Relaxed structures: K2PtP2

In K2PtP2, every P atom was replaced by As or Sb. Each began in the structure of K2PtP2, and the atoms and the lattice relaxed within its symmetry.

K2PtP2 (Cmcm), relaxed in HSE06 (our DFT code):
{"group": "Cmcm", "cell": {"a": 6.362, "b": 13.879, "c": 6.107}, "sites": [["K", "4c", 0, 0.211, 0.75], ["K", "4c", 0, 0.4243, 0.25], ["P", "8g", 0.1706, 0.1084, 0.25], ["Pt", "4a", 0, 0, 0]]}

K2PtP2 (Cmcm), relaxed in PBEsol (our DFT code):
{"group": "Cmcm", "cell": {"a": 6.211, "b": 13.926, "c": 5.967}, "sites": [["K", "4c", 0, 0.2095, 0.75], ["K", "4c", 0, 0.4239, 0.25], ["P", "8g", 0.1765, 0.1097, 0.25], ["Pt", "4a", 0, 0, 0]]}

K2PtP2 (Cmcm), relaxed in AM05 (VASP):
{"group": "Cmcm", "cell": {"a": 6.293, "b": 13.982, "c": 6.011}, "sites": [["K", "4c", 0, 0.21, 0.75], ["K", "4c", 0, 0.4253, 0.25], ["P", "8g", 0.1734, 0.1083, 0.25], ["Pt", "4a", 0, 0, 0]]}

K2PtP2 (Cmcm), relaxed in optPBE-vdW (VASP):
{"group": "Cmcm", "cell": {"a": 6.309, "b": 13.972, "c": 6.1}, "sites": [["K", "4c", 0, 0.2092, 0.75], ["K", "4c", 0, 0.4216, 0.25], ["P", "8g", 0.1751, 0.1113, 0.25], ["Pt", "4a", 0, 0, 0]]}

K2PtP2 (Cmcm), relaxed in r2SCAN+SOC (our DFT code):
{"group": "Cmcm", "cell": {"a": 6.296, "b": 13.987, "c": 6.002}, "sites": [["K", "4c", 0, 0.2095, 0.75], ["K", "4c", 0, 0.4233, 0.25], ["P", "8g", 0.1735, 0.1094, 0.25], ["Pt", "4a", 0, 0, 0]]}

K2PtAs2 (Cmcm), relaxed in HSE06 (our DFT code):
{"group": "Cmcm", "cell": {"a": 6.512, "b": 14.239, "c": 6.203}, "sites": [["As", "8g", 0.1853, 0.1093, 0.25], ["K", "4c", 0, 0.2046, 0.75], ["K", "4c", 0, 0.4205, 0.25], ["Pt", "4a", 0, 0, 0]]}

K2PtAs2 (Cmcm), relaxed in optPBE-vdW (VASP):
{"group": "Cmcm", "cell": {"a": 6.448, "b": 14.383, "c": 6.195}, "sites": [["As", "8g", 0.1926, 0.112, 0.25], ["K", "4c", 0, 0.2023, 0.75], ["K", "4c", 0, 0.4186, 0.25], ["Pt", "4a", 0, 0, 0]]}

K2PtAs2 (Cmcm), relaxed in r2SCAN+SOC (our DFT code):
{"group": "Cmcm", "cell": {"a": 6.429, "b": 14.353, "c": 6.091}, "sites": [["As", "8g", 0.189, 0.1105, 0.25], ["K", "4c", 0, 0.2034, 0.75], ["K", "4c", 0, 0.4205, 0.25], ["Pt", "4a", 0, 0, 0]]}

K2PtSb2 (Cmcm), relaxed in HSE06 (our DFT code):
{"group": "Cmcm", "cell": {"a": 7.075, "b": 14.391, "c": 6.572}, "sites": [["K", "4c", 0, 0.1959, 0.75], ["K", "4c", 0, 0.4044, 0.25], ["Pt", "4a", 0, 0, 0], ["Sb", "8g", 0.1983, 0.1079, 0.25]]}

K2PtSb2 (Cmcm), relaxed in PBEsol (our DFT code):
{"group": "Cmcm", "cell": {"a": 6.714, "b": 14.706, "c": 6.341}, "sites": [["K", "4c", 0, 0.194, 0.75], ["K", "4c", 0, 0.4069, 0.25], ["Pt", "4a", 0, 0, 0], ["Sb", "8g", 0.2134, 0.1079, 0.25]]}

K2PtSb2 (Cmcm), relaxed in r2SCAN (our DFT code):
{"group": "Cmcm", "cell": {"a": 7.009, "b": 14.458, "c": 6.5}, "sites": [["K", "4c", 0, 0.1942, 0.75], ["K", "4c", 0, 0.4052, 0.25], ["Pt", "4a", 0, 0, 0], ["Sb", "8g", 0.2016, 0.1091, 0.25]]}

K2PtSb2 (Cmcm), relaxed in AM05 (VASP):
{"group": "Cmcm", "cell": {"a": 6.878, "b": 14.686, "c": 6.415}, "sites": [["K", "4c", 0, 0.1946, 0.75], ["K", "4c", 0, 0.4074, 0.25], ["Pt", "4a", 0, 0, 0], ["Sb", "8g", 0.2068, 0.1069, 0.25]]}

K2PtSb2 (Cmcm), relaxed in optPBE-vdW (VASP):
{"group": "Cmcm", "cell": {"a": 6.964, "b": 14.608, "c": 6.531}, "sites": [["K", "4c", 0, 0.1935, 0.75], ["K", "4c", 0, 0.4039, 0.25], ["Pt", "4a", 0, 0, 0], ["Sb", "8g", 0.2077, 0.11, 0.25]]}

K2PtSb2 (Cmcm), relaxed in r2SCAN+SOC (our DFT code):
{"group": "Cmcm", "cell": {"a": 6.999, "b": 14.524, "c": 6.457}, "sites": [["K", "4c", 0, 0.1948, 0.75], ["K", "4c", 0, 0.4055, 0.25], ["Pt", "4a", 0, 0, 0], ["Sb", "8g", 0.2027, 0.1088, 0.25]]}

K2PtAs2 (Cmcm), held on the lattice of K2PtP2, relaxed in HSE06 (our DFT code):
{"group": "Cmcm", "cell": {"a": 6.36, "b": 13.89, "c": 6.106}, "sites": [["As", "8g", 0.1896, 0.1126, 0.25], ["K", "4c", 0, 0.2038, 0.75], ["K", "4c", 0, 0.4156, 0.25], ["Pt", "4a", 0, 0, 0]]}

K2PtAs2 (Cmcm), held on the lattice of K2PtP2, relaxed in PBEsol (our DFT code):
{"group": "Cmcm", "cell": {"a": 6.21, "b": 13.936, "c": 5.96}, "sites": [["As", "8g", 0.1968, 0.1138, 0.25], ["K", "4c", 0, 0.2024, 0.75], ["K", "4c", 0, 0.4159, 0.25], ["Pt", "4a", 0, 0, 0]]}

K2PtAs2 (Cmcm), held on the lattice of K2PtP2, relaxed in r2SCAN (our DFT code):
{"group": "Cmcm", "cell": {"a": 6.303, "b": 13.936, "c": 6.029}, "sites": [["As", "8g", 0.1922, 0.114, 0.25], ["K", "4c", 0, 0.2025, 0.75], ["K", "4c", 0, 0.4155, 0.25], ["Pt", "4a", 0, 0, 0]]}

K2PtAs2 (Cmcm), held on the lattice of K2PtP2, relaxed in optPBE-vdW (VASP):
{"group": "Cmcm", "cell": {"a": 6.311, "b": 13.968, "c": 6.1}, "sites": [["As", "8g", 0.1968, 0.1154, 0.25], ["K", "4c", 0, 0.2015, 0.75], ["K", "4c", 0, 0.4135, 0.25], ["Pt", "4a", 0, 0, 0]]}

K2PtAs2 (Cmcm), held on the lattice of K2PtP2, relaxed in r2SCAN+SOC (our DFT code):
{"group": "Cmcm", "cell": {"a": 6.297, "b": 13.986, "c": 6.002}, "sites": [["As", "8g", 0.1929, 0.1138, 0.25], ["K", "4c", 0, 0.2028, 0.75], ["K", "4c", 0, 0.4157, 0.25], ["Pt", "4a", 0, 0, 0]]}
